Relaxed structures: amorphous Fe66Co14Cr10Hf10

A learned potential made each cell by melting and quenching, and DFT then relaxed it at 0 K.

A cell of the glass, with its volume free (14 Co, 10 Cr, 66 Fe and 10 Hf atoms), relaxed in r2SCAN:
100
Lattice="10.8942 0 0 0 10.8942 0 0 0 10.8942" pbc="T T T"
Fe 4.023 3.858 0.223
Fe 2.066 8.641 0.4
Cr 8.461 6.981 0.51
Co 9.322 0.855 0.675
Fe 10.461 8.691 0.794
Fe 8.254 9.64 0.823
Fe 2.558 1.94 0.878
Co 9.967 5.099 1.015
Fe 6.058 6.007 0.967
Cr 6.275 3.327 1.057
Fe 5.792 10.104 1.053
Fe 4.431 8.059 1.18
Fe 3.505 5.883 1.379
Fe 3.491 10.51 1.427
Fe 7.101 1.085 1.509
Hf 0.811 0.097 1.739
Co 1.262 6.54 1.723
Fe 8.663 3.025 1.833
Fe 0.116 2.699 1.889
Fe 4.607 1.927 2.141
Fe 6.788 8.185 2.241
Fe 9.899 7.156 2.504
Fe 5.044 4.379 2.629
Co 1.269 8.647 2.559
Co 9.739 9.647 2.902
Hf 2.581 3.79 2.971
Hf 7.73 5.371 2.965
Fe 0.027 4.973 3.141
Fe 5.22 6.745 3.275
Fe 7.428 10.415 3.275
Fe 5.133 0.028 3.41
Fe 9.488 1.171 3.355
Fe 2.737 0.966 3.515
Cr 6.87 2.47 3.791
Fe 2.74 6.345 3.816
Hf 3.4 8.862 3.927
Fe 8.322 8.135 4.065
Fe 0.737 2.465 4.23
Fe 9.436 3.431 4.287
Fe 0.575 10.718 4.471
Fe 4.348 2.435 4.749
Fe 5.523 4.781 4.798
Hf 0.25 8.003 4.758
Fe 9.423 6.009 5.02
Fe 8.959 10.388 5.178
Fe 1.052 5.106 5.334
Co 6.936 6.747 5.347
Fe 6.239 9.148 5.301
Fe 4.673 6.986 5.637
Cr 4.131 0.024 5.666
Fe 6.352 0.815 5.666
Co 7.73 4.438 5.673
Fe 2.113 1.082 5.892
Cr 10.419 1.486 6.078
Cr 3.584 4.767 6.116
Fe 8.232 2.142 6.217
Fe 2.262 7.107 6.169
Co 1.842 9.609 6.193
Co 8.66 8.272 6.343
Fe 5.955 3.198 6.597
Fe 10.074 4.275 6.631
Cr 1.707 3.089 6.805
Fe 3.963 8.834 6.903
Fe 10.456 9.836 7.037
Fe 10.616 6.893 7.148
Fe 8.3 6.173 7.255
Fe 7.74 10.262 7.258
Co 4.19 1.994 7.39
Co 5.924 5.466 7.386
Fe 6.291 7.989 7.808
Fe 5.454 10.487 7.783
Cr 3.792 6.762 7.975
Fe 0.946 0.659 8.083
Co 6.695 1.555 8.127
Cr 1.332 5.477 8.13
Fe 3.158 10.879 8.063
Cr 8.082 3.788 8.245
Fe 0.073 3.14 8.519
Hf 1.555 8.559 8.543
Fe 3.619 4.325 8.626
Hf 9.274 0.982 8.732
Hf 9.011 8.412 9.027
Fe 2.491 2.289 9.205
Fe 9.756 5.389 9.2
Fe 7.225 6.15 9.331
Fe 5.868 3.838 9.389
Fe 4.265 9.12 9.744
Fe 7.002 10.403 9.719
Fe 4.937 6.25 9.876
Fe 0.027 10.195 9.989
Hf 4.811 1.194 10.175
Fe 2.652 6.573 10.164
Co 2.313 10.808 10.234
Fe 7.524 2.088 10.291
Co 0.553 1.637 10.43
Fe 0.242 6.881 10.374
Fe 9.699 3.124 10.515
Fe 6.466 8.176 10.495
Hf 1.318 4.302 10.879
Fe 7.897 4.581 10.888

A cell of the glass, with its volume free (14 Co, 10 Cr, 66 Fe and 10 Hf atoms), relaxed in r2SCAN:
100
Lattice="10.8817 0 0 0 10.8817 0 0 0 10.8817" pbc="T T T"
Cr 3.061 1.652 0.077
Fe 8.641 8.779 0.108
Co 5.342 0.855 0.201
Fe 5.806 5.321 0.223
Fe 0.461 1.981 0.401
Co 9.995 10.742 0.383
Fe 2.038 7.216 0.457
Fe 1.538 10.72 0.939
Hf 6.687 2.827 0.987
Hf 2.82 4.523 0.97
Fe 7.686 0.056 1.23
Fe 8.153 5.072 1.199
Fe 4.451 7.023 1.259
Fe 9.318 2.478 1.513
Fe 5.534 9.425 1.555
Fe 10.624 4.517 1.709
Fe 6.948 7.345 1.716
Fe 0.289 8.844 1.789
Fe 3.733 0.253 1.918
Cr 9.338 7.044 1.967
Fe 4.358 2.663 2.101
Fe 3.013 8.739 2.114
Fe 1.761 2.108 2.514
Fe 0.93 6.568 2.516
Fe 10.545 0.58 2.612
Fe 5.825 5.176 2.698
Co 5.749 0.85 2.813
Fe 9.026 9.467 2.813
Fe 8.14 3.888 3.221
Cr 3.271 6.355 3.22
Cr 8.027 1.391 3.268
Fe 1.901 10.52 3.278
Fe 1.407 4.361 3.362
Fe 5.216 7.737 3.541
Fe 6.838 9.649 3.542
Co 3.678 4.044 3.841
Fe 9.86 5.432 3.815
Fe 10.306 2.811 3.885
Fe 7.65 7.178 4.118
Fe 1.838 8.236 4.144
Fe 4.322 9.868 4.056
Fe 10.315 7.719 4.182
Fe 5.929 3.064 4.313
Hf 3.649 1.477 4.559
Co 0.011 9.84 4.559
Fe 0.912 1.118 4.874
Fe 9.31 0.554 4.961
Fe 5.062 5.72 5.036
Co 7.59 5.065 5.095
Cr 6.493 0.453 5.268
Fe 8.008 2.636 5.505
Fe 1.563 3.331 5.465
Hf 1.654 5.936 5.627
Co 2.2 10.154 5.634
Fe 5.858 8.722 5.726
Cr 9.875 4.364 5.993
Fe 9.427 6.663 6.034
Fe 3.472 8.051 6
Hf 8.587 9.118 5.992
Fe 3.953 3.74 6.2
Fe 10.394 2.066 6.454
Fe 6.743 6.735 6.523
Fe 0.639 8.311 6.544
Co 4.325 10.49 6.514
Fe 5.332 1.806 6.91
Cr 6.358 4.068 6.989
Co 4.29 6.016 7.23
Fe 0.01 10.572 7.169
Cr 8.393 0.881 7.285
Hf 2.343 1.667 7.395
Fe 6.463 10.389 7.578
Co 0.367 3.757 7.795
Fe 8.694 3.097 7.939
Fe 2.482 4.629 7.863
Fe 8.413 5.547 7.894
Fe 2.474 9.691 7.901
Cr 0.038 6.188 8.057
Fe 4.796 8.414 8.119
Fe 2.34 7.303 8.249
Co 9.442 7.982 8.335
Fe 7.243 8.242 8.342
Fe 6.055 5.998 8.741
Fe 4.422 0.406 8.819
Fe 10.589 1.487 8.881
Fe 6.592 1.714 8.953
Co 8.703 10.23 9.065
Hf 4.533 3.541 9.269
Co 1.639 0.353 9.497
Co 1.677 3.03 9.591
Fe 7.26 4.046 9.573
Hf 0.428 8.976 9.644
Fe 1.463 5.445 9.822
Fe 3.874 6.381 9.806
Fe 6.449 10.072 9.973
Hf 9.904 4.071 10.071
Fe 8.153 6.465 10.13
Fe 8.615 1.574 10.228
Cr 6.013 7.781 10.423
Hf 3.57 9.357 10.444
Fe 10.519 6.672 10.83

A cell of the glass, with its volume free (14 Co, 10 Cr, 66 Fe and 10 Hf atoms), relaxed in r2SCAN:
100
Lattice="10.8806 0 0 0 10.8806 0 0 0 10.8806" pbc="T T T"
Fe 6.836 3.168 0.048
Cr 9.318 2.537 0.202
Fe 3.086 8.251 0.335
Fe 9.14 9.49 0.289
Hf 2.359 10.82 0.289
Fe 0.542 8.499 0.47
Fe 6.155 5.444 0.584
Cr 5.409 7.978 0.667
Cr 5.299 1.41 0.769
Fe 10.789 4.342 1.048
Fe 3.803 5.638 1.093
Fe 7.624 7.489 1.106
Co 2.235 3.679 1.333
Fe 9.792 6.714 1.311
Cr 1.47 6.3 1.438
Fe 6.939 10.298 1.395
Co 9.23 0.574 1.69
Fe 0.776 1.74 1.7
Fe 8.182 4.657 1.805
Fe 4.328 9.949 1.93
Fe 7.408 2.054 2.099
Fe 0.222 10.182 2.094
Fe 3.595 2.073 2.214
Fe 5.615 3.618 2.43
Fe 2.117 8.737 2.543
Co 3.956 7.422 2.561
Fe 8.961 9.071 2.583
Fe 9.669 2.806 2.7
Fe 6.001 6.096 2.921
Co 2.372 0.359 3.098
Co 3.639 4.686 3.228
Fe 0.003 7.681 3.206
Fe 5.474 0.713 3.295
Fe 10.376 5.144 3.4
Fe 8.423 6.8 3.403
Hf 6.306 8.79 3.589
Fe 8 0.291 3.732
Hf 1.539 3.007 3.925
Co 1.768 5.908 3.856
Co 7.749 4.529 4.005
Cr 10.616 0.706 4.075
Co 3.715 9.602 4.298
Co 1.081 9.576 4.439
Co 4.194 2.631 4.518
Fe 6.847 2.288 4.749
Fe 5.505 4.633 4.887
Fe 9.471 3.179 4.968
Hf 4.044 7.001 4.959
Hf 9.14 8.922 5.224
Fe 6.925 6.671 5.408
Fe 2.18 0.554 5.499
Fe 9.369 5.904 5.643
Fe 0.571 4.659 5.674
Hf 0.986 7.409 5.726
Fe 7.178 10.453 5.917
Hf 4.888 0.58 6
Fe 9.124 0.909 5.973
Cr 3.019 4.603 6.026
Fe 5.451 8.786 6.213
Fe 0.428 1.989 6.296
Cr 7.462 4.265 6.514
Fe 2.807 9.307 6.53
Co 0.158 10.236 6.541
Fe 5.306 3.239 6.794
Fe 3.083 2.22 7.013
Fe 9.799 3.772 7.184
Fe 5.385 6.032 7.245
Fe 7.343 1.652 7.352
Co 2.963 6.94 7.421
Fe 9.856 7.678 7.473
Fe 7.312 8.092 7.547
Fe 0.583 5.791 7.818
Fe 1.289 3.402 8.036
Fe 8.572 5.772 8.071
Fe 6.228 10.474 8.176
Cr 1.322 0.757 8.331
Hf 9.011 10.143 8.286
Fe 3.624 0.069 8.363
Fe 3.667 4.233 8.42
Cr 9.986 1.703 8.535
Hf 4.506 8.435 8.709
Hf 1.12 8.816 8.7
Fe 5.407 1.94 8.896
Fe 8.116 3.217 8.917
Fe 6.186 4.488 8.957
Fe 10.35 4.185 9.439
Fe 6.69 6.822 9.493
Fe 2.278 6.745 9.644
Fe 3.167 2.144 9.735
Fe 4.458 6.037 9.73
Fe 9 7.702 9.689
Fe 7.034 9.134 10.005
Co 1.955 4.554 10.109
Fe 10.878 6.382 10.052
Fe 7.608 0.82 10.182
Fe 0.899 2.407 10.325
Fe 5.015 10.445 10.37
Cr 8.435 5.301 10.454
Fe 10.632 0.272 10.57
Co 4.504 3.725 10.769

A cell of the glass, with its volume free (14 Co, 10 Cr, 66 Fe and 10 Hf atoms), relaxed in r2SCAN:
100
Lattice="10.8884 0 0 0 10.8884 0 0 0 10.8884" pbc="T T T"
Fe 0.736 5.669 0.041
Fe 3.599 8.28 0.009
Cr 4.706 1.879 0.121
Fe 6.943 0.49 0.18
Fe 2.383 3.41 0.296
Fe 7.521 7.138 0.297
Cr 3.349 5.947 0.561
Co 9.002 5.22 0.86
Fe 9.297 0.796 1.054
Fe 9.732 7.502 1.148
Cr 0.809 1.254 1.211
Cr 6.741 2.955 1.224
Fe 6.068 5.31 1.281
Fe 2.235 9.845 1.286
Fe 10.827 3.691 1.359
Co 5.442 7.594 1.429
Fe 10.646 9.665 1.58
Co 1.177 7.553 1.733
Fe 4.834 9.841 1.725
Fe 3.205 1.147 1.797
Fe 4.149 3.592 1.947
Hf 7.667 9.55 1.988
Fe 1.867 5.063 2.299
Fe 5.549 1.114 2.475
Fe 3.356 8.093 2.738
Co 1.785 2.823 2.838
Fe 8.673 3.953 2.827
Fe 4.339 5.889 2.838
Fe 10.485 5.877 2.788
Fe 7.813 1.419 3.146
Hf 7.32 6.701 3.211
Fe 1.173 0.358 3.293
Cr 10.241 2.133 3.356
Co 9.715 8.085 3.502
Fe 9.717 10.593 3.716
Hf 6.066 3.833 3.764
Fe 5.509 8.702 3.773
Fe 1.078 8.879 3.824
Fe 3.848 2.199 3.991
Hf 3.607 10.48 4.15
Cr 2.064 6.642 4.181
Fe 3.108 4.36 4.349
Co 8.89 5.445 4.62
Co 7.687 9.375 4.589
Co 5.943 1.343 4.889
Hf 0.352 4.316 5.036
Fe 4.809 6.145 5.036
Fe 1.647 1.997 5.093
Fe 10.811 6.87 5.471
Fe 10.295 1.195 5.746
Hf 8.313 3.013 5.7
Fe 3.649 8.191 5.701
Fe 10.088 9.241 5.697
Fe 1.256 10.492 5.661
Fe 8.465 7.411 5.808
Fe 7.968 0.375 5.852
Cr 6.155 7.968 5.999
Fe 6.969 5.416 6.102
Fe 3.8 1.474 6.313
Cr 4.631 3.938 6.323
Fe 5.587 10.333 6.342
Fe 2.594 5.927 6.424
Fe 1.372 8.219 6.82
Fe 2.25 3.637 6.855
Fe 3.113 9.978 7.037
Fe 9.384 5.39 7.098
Co 6.185 1.92 7.207
Fe 8.154 9.416 7.233
Co 10.55 3.197 7.356
Fe 4.811 6.479 7.438
Hf 1.459 1.276 7.821
Fe 9.996 7.767 7.788
Fe 10.793 9.979 7.908
Fe 0.758 5.829 8.069
Co 8.035 3.778 8.208
Hf 8.963 1.183 8.317
Fe 5.822 4.463 8.296
Fe 4.387 0.607 8.418
Hf 7.358 7.015 8.382
Fe 4.865 8.827 8.377
Fe 2.807 7.376 8.621
Fe 3.807 2.812 8.71
Fe 6.652 10.567 8.667
Fe 3.253 5.076 8.816
Co 1.405 3.625 9.151
Cr 2.391 9.74 9.263
Fe 6.472 2.317 9.465
Fe 9.977 4.27 9.471
Fe 9.579 6.531 9.756
Fe 5.214 6.591 9.919
Hf 8.929 9.314 10.018
Fe 10.817 2.083 10.074
Fe 0.64 8.12 10.087
Fe 7.305 4.867 10.174
Fe 0.316 10.669 10.192
Fe 2.443 1.138 10.284
Co 4.9 4.16 10.494
Co 6.189 8.963 10.462
Fe 4.445 10.489 10.481
Cr 8.609 2.789 10.857
